Relaxed crystal structures

AgCuZnGeTe4 (I-4), relaxed in r2SCANh:
{"group": "I-4", "cell": {"a": 6.215, "c": 11.893}, "sites": [["Ag", "2a", 0, 0, 0], ["Ge", "2b", 0, 0, 0.5], ["Cu", "2c", 0, 0.5, 0.25], ["Zn", "2d", 0, 0.5, 0.75], ["Te", "8g", 0.2436, 0.2334, 0.6311]]}

AgCuZnGeTe4 (I-4), relaxed in r2SCANh:
{"group": "I-4", "cell": {"a": 6.112, "c": 12.314}, "sites": [["Ag", "2a", 0, 0, 0], ["Cu", "2b", 0, 0, 0.5], ["Zn", "2c", 0, 0.5, 0.25], ["Ge", "2d", 0, 0.5, 0.75], ["Te", "8g", 0.2329, 0.2415, 0.6248]]}
